Relaxed structures from a DFT study of these cases:
- HfCl4 adsorbed on a full inhibitor layer of acetylacetone (enol) (bound by Hacac → C5H7O2* + ½ H2; 3.4 per nm²) on bare TiN(100)
- the reaction HfCl4 → HfCl3* + Cl* at a full inhibitor layer of acetylacetone (enol) (bound by Hacac → C5H7O2* + ½ H2; 3.4 per nm²) on bare TiN(100)
- the reaction [C5H7O2]* + HfCl4 → Cl* + [C5H7O2]HfCl3* at a full inhibitor layer of acetylacetone (enol) (bound by Hacac → C5H7O2* + ½ H2; 3.4 per nm²) on bare TiN(100)
- HfCl4 adsorbed on a full inhibitor layer of acetylacetone (enol) (bound by Hacac → C5H7O2* + ½ H2; 3.4 per nm²), less one molecule per cell, on bare TiN(100)
- the reaction HfCl4 → HfCl3* + Cl* at a full inhibitor layer of acetylacetone (enol) (bound by Hacac → C5H7O2* + ½ H2; 3.4 per nm²), less one molecule per cell, on bare TiN(100)
- the reaction HfCl4 → HfCl4* (between the inhibitors) at a full inhibitor layer of acetylacetone (enol) (bound by Hacac → C5H7O2* + ½ H2; 3.4 per nm²), less one molecule per cell, on bare TiN(100)
- the reaction [C5H7O2]* + HfCl4 → Cl* + [C5H7O2]HfCl3* at a full inhibitor layer of acetylacetone (enol) (bound by Hacac → C5H7O2* + ½ H2; 3.4 per nm²), less one molecule per cell, on bare TiN(100)

They can include metastable forms and reference structures, such as a clean host or a free molecule. Learned potentials proposed many of the starting structures, and made any amorphous part.

A slab (C30Cl4H42HfN80O12Ti80), relaxed in r2SCAN+rVV10 with the first 80 atoms held:
249
Lattice="13.3585 0 0 0 13.3585 0 0 0 30" pbc="T T F"
N 0 0 6
N 6.679 0 6
Ti 4.676 0.668 6
Ti 11.355 0.668 6
N 2.672 1.336 6
N 9.351 1.336 6
Ti 0.668 2.004 6
Ti 7.347 2.004 6
N 5.343 2.672 6
N 12.023 2.672 6
Ti 3.34 3.34 6
Ti 10.019 3.34 6
N 1.336 4.008 6
N 8.015 4.008 6
Ti 6.011 4.676 6
Ti 12.691 4.676 6
N 4.008 5.343 6
N 10.687 5.343 6
Ti 2.004 6.011 6
Ti 8.683 6.011 6
N 0 6.679 6
N 6.679 6.679 6
Ti 4.676 7.347 6
Ti 11.355 7.347 6
N 2.672 8.015 6
N 9.351 8.015 6
Ti 0.668 8.683 6
Ti 7.347 8.683 6
N 5.343 9.351 6
N 12.023 9.351 6
Ti 3.34 10.019 6
Ti 10.019 10.019 6
N 1.336 10.687 6
N 8.015 10.687 6
Ti 6.011 11.355 6
Ti 12.691 11.355 6
N 4.008 12.023 6
N 10.687 12.023 6
Ti 2.004 12.691 6
Ti 8.683 12.691 6
Ti 0 0 8.112
Ti 6.679 0 8.112
N 4.676 0.668 8.112
N 11.355 0.668 8.112
Ti 2.672 1.336 8.112
Ti 9.351 1.336 8.112
N 0.668 2.004 8.112
N 7.347 2.004 8.112
Ti 5.343 2.672 8.112
Ti 12.023 2.672 8.112
N 3.34 3.34 8.112
N 10.019 3.34 8.112
Ti 1.336 4.008 8.112
Ti 8.015 4.008 8.112
N 6.011 4.676 8.112
N 12.691 4.676 8.112
Ti 4.008 5.343 8.112
Ti 10.687 5.343 8.112
N 2.004 6.011 8.112
N 8.683 6.011 8.112
Ti 0 6.679 8.112
Ti 6.679 6.679 8.112
N 4.676 7.347 8.112
N 11.355 7.347 8.112
Ti 2.672 8.015 8.112
Ti 9.351 8.015 8.112
N 0.668 8.683 8.112
N 7.347 8.683 8.112
Ti 5.343 9.351 8.112
Ti 12.023 9.351 8.112
N 3.34 10.019 8.112
N 10.019 10.019 8.112
Ti 1.336 10.687 8.112
Ti 8.015 10.687 8.112
N 6.011 11.355 8.112
N 12.691 11.355 8.112
Ti 4.008 12.023 8.112
Ti 10.687 12.023 8.112
N 2.004 12.691 8.112
N 8.683 12.691 8.112
N 6.675 0.003 10.246
Ti 11.34 0.647 10.233
Ti 4.632 0.66 10.214
Ti 0.702 1.985 10.228
Ti 7.369 2.008 10.237
N 5.34 2.67 10.238
N 12.023 2.669 10.243
Ti 3.302 3.324 10.226
Ti 9.979 3.335 10.225
Ti 6.046 4.677 10.22
Ti 12.726 4.683 10.213
N 4.008 5.335 10.238
N 10.686 5.339 10.237
Ti 1.981 6.018 10.21
Ti 8.656 6.015 10.222
N 13.35 6.686 10.247
Ti 4.677 7.352 10.22
Ti 11.346 7.353 10.22
N 2.679 8.016 10.248
Ti 0.692 8.674 10.215
Ti 7.376 8.671 10.224
N 5.344 9.352 10.238
N 12.022 9.36 10.242
Ti 3.31 10.038 10.22
Ti 9.992 10.044 10.23
Ti 6.026 11.348 10.233
Ti 12.708 11.371 10.245
Ti 2.007 12.696 10.236
Ti 8.705 12.682 10.23
N -0.001 0.002 10.26
N 2.672 1.332 10.272
N 9.353 1.332 10.26
N 1.333 4.006 10.264
N 8.012 4.008 10.27
N 6.673 6.683 10.257
N 9.357 8.017 10.256
N 1.33 10.69 10.277
N 8.011 10.687 10.272
N 4.011 12.018 10.264
N 10.697 12.019 10.276
Ti 5.34 2.671 12.227
Ti 12.017 2.672 12.209
Ti 10.687 5.348 12.209
Ti 4.012 5.351 12.207
Ti 5.343 9.35 12.216
Ti 12.018 9.357 12.217
Ti 6.684 13.345 12.224
N 4.695 0.671 12.301
N 11.367 0.684 12.3
N 0.667 2.026 12.297
N 3.342 3.349 12.326
N 10.031 3.352 12.338
N 5.982 4.672 12.321
N 12.659 4.675 12.313
N 2.01 5.999 12.263
N 8.693 6.002 12.295
N 4.68 7.341 12.301
N 11.35 7.348 12.3
N 0.661 8.69 12.276
N 7.338 8.69 12.297
N 3.357 10.001 12.297
N 10.035 10.014 12.308
N 12.697 11.341 12.345
N 6.014 11.354 12.341
N 2.011 12.687 12.286
N 8.663 12.692 12.307
Ti 9.334 1.357 12.407
N 7.325 1.992 12.357
Ti 1.322 4.031 12.434
Ti 8.005 4.019 12.442
Ti 6.678 6.679 12.411
Ti 13.353 6.691 12.382
Ti 2.676 7.994 12.39
Ti 9.354 8.006 12.41
Ti 3.994 12.022 12.419
Ti 10.675 12.038 12.446
Ti 0.012 13.35 12.397
Ti 1.345 10.644 12.475
Ti 8.023 10.668 12.457
Ti 2.685 1.347 12.608
O 13.295 6.838 14.311
O 2.721 7.804 14.303
O 9.385 7.955 14.342
O 3.973 12.043 14.34
O 2.942 1.305 14.405
O 9.491 1.26 14.362
O 7.871 4.102 14.429
O 1.142 4.229 14.39
O 6.643 6.722 14.358
O 1.513 10.437 14.429
O 8.128 10.587 14.424
O 10.646 12.059 14.416
H 5.315 2.791 14.501
Cl 0.163 0.162 14.7
H 11.717 2.983 14.974
H 3.817 3.617 15.029
H 10.077 3.581 15.249
C 10.317 1.44 15.319
C 4.531 2.834 15.292
C 3.824 1.515 15.444
C 4.624 12.407 15.391
C 13.101 6.614 15.543
H 6.053 10.858 15.481
C 10.803 2.837 15.57
C 7.381 4.13 15.605
C 0.646 4.279 15.565
C 6.475 6.474 15.591
C 2.755 7.936 15.564
C 9.373 8.117 15.6
C 1.985 10.326 15.608
C 8.504 10.482 15.636
C 11.035 12.453 15.561
C 4.663 0.365 15.837
H 7.515 2.012 15.848
H 12.532 10.983 15.775
H 3.911 6.166 15.896
H 5.269 8.201 15.945
H 11.903 8.352 15.867
H 2.008 12.423 15.904
H 0.449 2.201 15.964
H 10.513 6.343 15.965
H 7.903 12.513 16.001
C 10.853 0.394 16.06
C 13.32 5.364 16.131
C 5.276 11.282 16.118
H 5.056 3.136 16.192
C 6.721 5.225 16.179
C 2.496 9.155 16.191
C 9.042 9.325 16.221
H 4.53 10.498 16.266
H 1.974 2.917 16.44
C 0.888 3.089 16.425
H 2.223 6.045 16.357
C 3.087 6.712 16.36
C 9.706 6.913 16.43
C 6.053 7.63 16.445
C 12.695 7.795 16.371
C 11.753 11.435 16.39
C 7.591 2.91 16.463
H 8.834 6.257 16.466
H 0.195 8.468 16.45
C 1.906 11.519 16.512
C 8.303 11.661 16.549
H 5.445 0.577 16.572
H 11.104 2.992 16.607
H 6.907 8.304 16.557
H 11.058 10.639 16.666
H 11.423 0.646 16.946
H 8.598 2.924 16.886
H 0.923 11.578 16.975
H 9.242 11.956 17.014
H 5.676 11.581 17.079
H 6.441 5.121 17.22
H 13.062 5.266 17.177
H 6.887 2.87 17.294
H 2.693 9.207 17.256
H 9.171 9.362 17.297
H 2.643 11.449 17.313
H 12.185 11.873 17.289
H 0.521 3.214 17.439
H 3.333 6.944 17.395
H 5.719 7.321 17.433
H 12.376 7.515 17.373
H 7.634 11.395 17.367
H 9.977 7.176 17.451
Hf 3.161 0.927 17.596
Cl 0.967 0.572 18.383
Cl 3.827 2.926 18.608
Cl 4.388 12.855 19.04

A slab (C30Cl4H42HfN80O12Ti80), relaxed in r2SCAN+rVV10 with the first 80 atoms held:
249
Lattice="13.3585 0 0 0 13.3585 0 0 0 30" pbc="T T F"
N 0 0 6
N 6.679 0 6
Ti 4.676 0.668 6
Ti 11.355 0.668 6
N 2.672 1.336 6
N 9.351 1.336 6
Ti 0.668 2.004 6
Ti 7.347 2.004 6
N 5.343 2.672 6
N 12.023 2.672 6
Ti 3.34 3.34 6
Ti 10.019 3.34 6
N 1.336 4.008 6
N 8.015 4.008 6
Ti 6.011 4.676 6
Ti 12.691 4.676 6
N 4.008 5.343 6
N 10.687 5.343 6
Ti 2.004 6.011 6
Ti 8.683 6.011 6
N 0 6.679 6
N 6.679 6.679 6
Ti 4.676 7.347 6
Ti 11.355 7.347 6
N 2.672 8.015 6
N 9.351 8.015 6
Ti 0.668 8.683 6
Ti 7.347 8.683 6
N 5.343 9.351 6
N 12.023 9.351 6
Ti 3.34 10.019 6
Ti 10.019 10.019 6
N 1.336 10.687 6
N 8.015 10.687 6
Ti 6.011 11.355 6
Ti 12.691 11.355 6
N 4.008 12.023 6
N 10.687 12.023 6
Ti 2.004 12.691 6
Ti 8.683 12.691 6
Ti 0 0 8.112
Ti 6.679 0 8.112
N 4.676 0.668 8.112
N 11.355 0.668 8.112
Ti 2.672 1.336 8.112
Ti 9.351 1.336 8.112
N 0.668 2.004 8.112
N 7.347 2.004 8.112
Ti 5.343 2.672 8.112
Ti 12.023 2.672 8.112
N 3.34 3.34 8.112
N 10.019 3.34 8.112
Ti 1.336 4.008 8.112
Ti 8.015 4.008 8.112
N 6.011 4.676 8.112
N 12.691 4.676 8.112
Ti 4.008 5.343 8.112
Ti 10.687 5.343 8.112
N 2.004 6.011 8.112
N 8.683 6.011 8.112
Ti 0 6.679 8.112
Ti 6.679 6.679 8.112
N 4.676 7.347 8.112
N 11.355 7.347 8.112
Ti 2.672 8.015 8.112
Ti 9.351 8.015 8.112
N 0.668 8.683 8.112
N 7.347 8.683 8.112
Ti 5.343 9.351 8.112
Ti 12.023 9.351 8.112
N 3.34 10.019 8.112
N 10.019 10.019 8.112
Ti 1.336 10.687 8.112
Ti 8.015 10.687 8.112
N 6.011 11.355 8.112
N 12.691 11.355 8.112
Ti 4.008 12.023 8.112
Ti 10.687 12.023 8.112
N 2.004 12.691 8.112
N 8.683 12.691 8.112
N 6.675 0.003 10.246
Ti 11.34 0.647 10.233
Ti 4.632 0.66 10.215
Ti 0.701 1.984 10.227
Ti 7.369 2.008 10.237
N 5.339 2.67 10.239
N 12.023 2.669 10.243
Ti 3.302 3.323 10.226
Ti 9.979 3.335 10.225
Ti 6.046 4.677 10.22
Ti 12.725 4.683 10.213
N 4.008 5.335 10.238
N 10.685 5.339 10.237
Ti 1.98 6.018 10.21
Ti 8.656 6.014 10.222
N 13.349 6.686 10.247
Ti 4.676 7.351 10.22
Ti 11.346 7.352 10.219
N 2.679 8.015 10.248
Ti 0.692 8.673 10.215
Ti 7.376 8.671 10.223
N 5.343 9.352 10.238
N 12.022 9.36 10.242
Ti 3.309 10.039 10.22
Ti 9.991 10.044 10.23
Ti 6.026 11.348 10.232
Ti 12.707 11.372 10.245
Ti 2.007 12.696 10.237
Ti 8.704 12.682 10.23
N -0.001 0.002 10.26
N 2.671 1.332 10.272
N 9.353 1.332 10.26
N 1.332 4.006 10.264
N 8.012 4.008 10.27
N 6.673 6.683 10.257
N 9.356 8.016 10.256
N 1.33 10.69 10.276
N 8.01 10.687 10.272
N 4.011 12.018 10.264
N 10.696 12.019 10.275
Ti 5.34 2.67 12.228
Ti 12.017 2.672 12.21
Ti 10.687 5.348 12.209
Ti 4.011 5.351 12.207
Ti 5.342 9.35 12.216
Ti 12.018 9.356 12.217
Ti 6.684 13.345 12.224
N 4.694 0.671 12.302
N 11.366 0.684 12.299
N 0.666 2.026 12.298
N 3.341 3.348 12.327
N 10.031 3.352 12.338
N 5.982 4.672 12.321
N 12.658 4.675 12.313
N 2.01 5.999 12.263
N 8.692 6.002 12.295
N 4.679 7.342 12.301
N 11.349 7.348 12.299
N 0.66 8.691 12.275
N 7.337 8.689 12.296
N 3.356 10.001 12.296
N 10.034 10.014 12.308
N 12.696 11.341 12.344
N 6.013 11.354 12.34
N 2.01 12.687 12.286
N 8.662 12.692 12.306
Ti 9.334 1.357 12.407
N 7.324 1.992 12.357
Ti 1.321 4.032 12.435
Ti 8.004 4.019 12.442
Ti 6.677 6.679 12.411
Ti 13.353 6.692 12.382
Ti 2.676 7.994 12.39
Ti 9.354 8.006 12.411
Ti 3.994 12.022 12.418
Ti 10.674 12.038 12.446
Ti 0.01 13.35 12.398
Ti 1.344 10.643 12.475
Ti 8.021 10.667 12.457
Ti 2.684 1.346 12.608
O 13.293 6.84 14.311
O 2.719 7.807 14.304
O 9.384 7.958 14.342
O 3.974 12.039 14.341
O 2.94 1.302 14.406
O 9.49 1.259 14.362
O 7.87 4.103 14.429
O 1.14 4.232 14.39
O 6.64 6.722 14.359
O 1.509 10.438 14.428
O 8.123 10.588 14.422
O 10.644 12.058 14.415
H 5.309 2.787 14.503
Cl 0.158 0.158 14.701
H 11.718 2.977 14.979
H 3.811 3.611 15.03
C 10.314 1.437 15.321
C 4.525 2.829 15.294
H 10.078 3.579 15.251
C 3.821 1.51 15.447
C 4.621 12.402 15.393
C 13.092 6.614 15.542
H 6.033 10.835 15.484
C 10.802 2.833 15.573
C 7.375 4.128 15.603
C 0.638 4.279 15.564
C 6.467 6.47 15.591
C 2.745 7.937 15.565
C 9.362 8.117 15.601
C 1.976 10.326 15.609
C 8.491 10.481 15.637
C 11.029 12.449 15.561
C 4.66 0.36 15.839
H 7.507 2.009 15.845
H 12.524 10.977 15.78
H 3.898 6.165 15.898
H 5.257 8.196 15.945
H 11.887 8.348 15.864
H 2.018 12.422 15.902
H 0.462 2.198 15.955
H 10.503 6.344 15.969
H 7.863 12.502 16.007
C 10.849 0.39 16.062
C 13.308 5.363 16.128
C 5.267 11.276 16.124
H 5.049 3.134 16.194
C 6.711 5.221 16.176
C 2.483 9.154 16.193
C 9.025 9.322 16.222
H 4.514 10.503 16.287
C 0.883 3.091 16.425
H 2.209 6.044 16.354
C 3.073 6.711 16.361
C 9.693 6.911 16.43
C 6.04 7.624 16.446
C 12.682 7.794 16.369
H 0.179 8.469 16.448
C 11.741 11.428 16.392
H 1.971 2.935 16.456
C 7.585 2.906 16.459
H 8.822 6.253 16.459
C 1.896 11.521 16.51
C 8.287 11.659 16.55
H 5.44 0.573 16.577
H 11.1 2.987 16.611
H 6.893 8.298 16.563
H 11.043 10.63 16.658
H 11.416 0.64 16.949
H 8.593 2.92 16.88
H 0.907 11.593 16.956
H 9.231 11.973 16.993
H 5.681 11.578 17.078
H 6.427 5.113 17.216
H 13.045 5.263 17.173
H 6.883 2.867 17.292
H 2.675 9.204 17.258
H 9.147 9.357 17.299
H 2.62 11.443 17.324
H 12.166 11.86 17.296
H 0.5 3.209 17.434
H 3.316 6.941 17.396
H 5.703 7.312 17.432
H 12.363 7.514 17.37
H 7.64 11.386 17.383
H 9.956 7.173 17.454
Hf 3.157 0.916 17.598
Cl 0.96 0.573 18.383
Cl 3.83 2.912 18.611
Cl 4.377 12.838 19.042

A slab (C30H42N80O12Ti80), relaxed in r2SCAN+rVV10 with the first 80 atoms held:
244
Lattice="13.3585 0 0 0 13.3585 0 0 0 25" pbc="T T F"
N 0 0 6
N 6.679 0 6
Ti 4.676 0.668 6
Ti 11.355 0.668 6
N 2.672 1.336 6
N 9.351 1.336 6
Ti 0.668 2.004 6
Ti 7.347 2.004 6
N 5.343 2.672 6
N 12.023 2.672 6
Ti 3.34 3.34 6
Ti 10.019 3.34 6
N 1.336 4.008 6
N 8.015 4.008 6
Ti 6.011 4.676 6
Ti 12.691 4.676 6
N 4.008 5.343 6
N 10.687 5.343 6
Ti 2.004 6.011 6
Ti 8.683 6.011 6
N 0 6.679 6
N 6.679 6.679 6
Ti 4.676 7.347 6
Ti 11.355 7.347 6
N 2.672 8.015 6
N 9.351 8.015 6
Ti 0.668 8.683 6
Ti 7.347 8.683 6
N 5.343 9.351 6
N 12.023 9.351 6
Ti 3.34 10.019 6
Ti 10.019 10.019 6
N 1.336 10.687 6
N 8.015 10.687 6
Ti 6.011 11.355 6
Ti 12.691 11.355 6
N 4.008 12.023 6
N 10.687 12.023 6
Ti 2.004 12.691 6
Ti 8.683 12.691 6
Ti 0 0 8.112
Ti 6.679 0 8.112
N 4.676 0.668 8.112
N 11.355 0.668 8.112
Ti 2.672 1.336 8.112
Ti 9.351 1.336 8.112
N 0.668 2.004 8.112
N 7.347 2.004 8.112
Ti 5.343 2.672 8.112
Ti 12.023 2.672 8.112
N 3.34 3.34 8.112
N 10.019 3.34 8.112
Ti 1.336 4.008 8.112
Ti 8.015 4.008 8.112
N 6.011 4.676 8.112
N 12.691 4.676 8.112
Ti 4.008 5.343 8.112
Ti 10.687 5.343 8.112
N 2.004 6.011 8.112
N 8.683 6.011 8.112
Ti 0 6.679 8.112
Ti 6.679 6.679 8.112
N 4.676 7.347 8.112
N 11.355 7.347 8.112
Ti 2.672 8.015 8.112
Ti 9.351 8.015 8.112
N 0.668 8.683 8.112
N 7.347 8.683 8.112
Ti 5.343 9.351 8.112
Ti 12.023 9.351 8.112
N 3.34 10.019 8.112
N 10.019 10.019 8.112
Ti 1.336 10.687 8.112
Ti 8.015 10.687 8.112
N 6.011 11.355 8.112
N 12.691 11.355 8.112
Ti 4.008 12.023 8.112
Ti 10.687 12.023 8.112
N 2.004 12.691 8.112
N 8.683 12.691 8.112
N -0.001 0.003 10.243
N 6.678 0.003 10.242
Ti 4.641 0.658 10.216
Ti 11.32 0.658 10.216
Ti 0.699 2.008 10.233
Ti 7.378 2.008 10.233
N 5.344 2.672 10.237
N 12.023 2.672 10.237
Ti 3.307 3.339 10.23
Ti 9.987 3.339 10.229
Ti 6.047 4.686 10.221
Ti 12.726 4.685 10.221
N 4.009 5.341 10.241
N 10.688 5.342 10.241
Ti 1.981 6.019 10.229
Ti 8.661 6.019 10.228
Ti 4.669 7.353 10.231
Ti 11.349 7.353 10.232
Ti 0.694 8.666 10.224
Ti 7.373 8.666 10.224
N 5.343 9.351 10.241
N 12.022 9.351 10.241
Ti 3.312 10.033 10.222
Ti 9.991 10.033 10.222
Ti 12.695 11.35 10.231
Ti 6.016 11.35 10.231
Ti 2.025 12.681 10.225
Ti 8.705 12.681 10.226
N 2.672 1.333 10.261
N 9.351 1.333 10.26
N 1.335 4.01 10.269
N 8.015 4.011 10.269
N 6.672 6.685 10.259
N 13.351 6.685 10.26
N 2.677 8.015 10.263
N 9.356 8.015 10.263
N 1.329 10.686 10.261
N 8.009 10.687 10.261
N 4.015 12.016 10.256
N 10.694 12.017 10.257
Ti 5.348 2.672 12.207
Ti 12.027 2.671 12.209
Ti 4.007 5.352 12.217
Ti 10.686 5.353 12.216
Ti 5.343 9.352 12.22
Ti 12.021 9.353 12.221
Ti 0.001 13.351 12.222
Ti 6.679 13.352 12.222
N 4.701 0.671 12.305
N 11.38 0.671 12.304
N 3.355 3.346 12.343
N 10.033 3.346 12.342
N 5.986 4.669 12.324
N 12.665 4.669 12.326
N 2.017 6.007 12.308
N 8.697 6.008 12.307
N 4.671 7.348 12.324
N 11.351 7.349 12.325
N 0.654 8.692 12.297
N 7.333 8.692 12.297
N 3.351 10.014 12.292
N 10.03 10.015 12.292
N 6.015 11.356 12.325
N 12.695 11.357 12.325
N 1.989 12.694 12.304
N 8.668 12.695 12.304
Ti 2.666 1.339 12.393
Ti 9.344 1.34 12.391
N 0.651 1.991 12.364
N 7.33 1.992 12.364
Ti 1.334 4.013 12.427
Ti 8.013 4.013 12.426
Ti 0.003 6.677 12.406
Ti 6.683 6.677 12.405
Ti 2.671 8.02 12.428
Ti 9.351 8.021 12.427
Ti 1.33 10.682 12.424
Ti 8.009 10.684 12.422
Ti 4 12.026 12.393
Ti 10.679 12.029 12.391
O 2.948 1.163 14.378
O 9.623 1.169 14.375
O 1.203 4.098 14.422
O 7.879 4.1 14.42
O 6.639 6.704 14.363
O 13.316 6.706 14.365
O 2.665 8.054 14.38
O 9.345 8.059 14.378
O 1.392 10.661 14.373
O 8.071 10.666 14.373
O 4.104 11.921 14.386
O 10.787 11.921 14.389
H 5.108 3.15 14.901
H 11.79 3.156 14.873
C 3.909 1.393 15.178
C 10.591 1.401 15.167
H 3.401 3.475 15.202
H 10.086 3.485 15.186
C 4.232 2.829 15.481
C 10.918 2.839 15.461
C 4.615 12.374 15.456
C 11.294 12.381 15.456
C 0.665 4.089 15.575
C 7.343 4.089 15.573
C 6.422 6.427 15.579
C 13.102 6.426 15.581
C 2.583 8.245 15.632
C 9.262 8.25 15.63
C 1.733 10.615 15.595
C 8.413 10.62 15.595
H 0.72 1.96 15.745
H 7.335 1.961 15.739
C 4.663 0.38 15.791
C 11.347 0.391 15.78
H 5.202 8.145 15.924
H 11.895 8.154 15.931
H 5.854 10.694 15.904
H 12.52 10.698 15.923
H 3.61 6.41 16.041
H 10.294 6.418 16.04
H 0.782 12.495 15.956
H 7.466 12.503 15.955
C 6.65 5.164 16.15
C 13.329 5.162 16.15
C 2.225 9.464 16.229
C 8.904 9.468 16.228
H 2.487 12.474 16.339
H 9.17 12.476 16.345
C 0.853 2.833 16.387
C 7.52 2.829 16.377
C 5.974 7.571 16.44
C 12.658 7.568 16.447
C 5.131 11.339 16.41
C 11.806 11.356 16.422
C 1.571 11.882 16.389
C 8.252 11.887 16.39
H 4.509 2.975 16.527
H 11.204 2.988 16.504
C 2.867 7.056 16.509
C 9.545 7.06 16.506
H 5.285 0.663 16.632
H 11.972 0.677 16.618
H 1.956 6.462 16.621
H 8.637 6.462 16.609
H 0.153 8.235 16.601
H 6.822 8.247 16.581
H 8.556 2.746 16.716
H 4.29 10.698 16.686
H 10.961 10.727 16.715
H 1.878 2.789 16.765
H 0.174 2.788 17.237
H 6.868 2.803 17.249
H 6.335 5.036 17.178
H 13.013 5.034 17.178
H 2.321 9.515 17.308
H 8.999 9.518 17.307
H 5.574 11.767 17.305
H 12.258 11.796 17.308
H 5.612 7.248 17.415
H 12.288 7.241 17.417
H 1.359 11.68 17.44
H 8.034 11.685 17.44
H 3.201 7.352 17.503
H 9.872 7.354 17.503
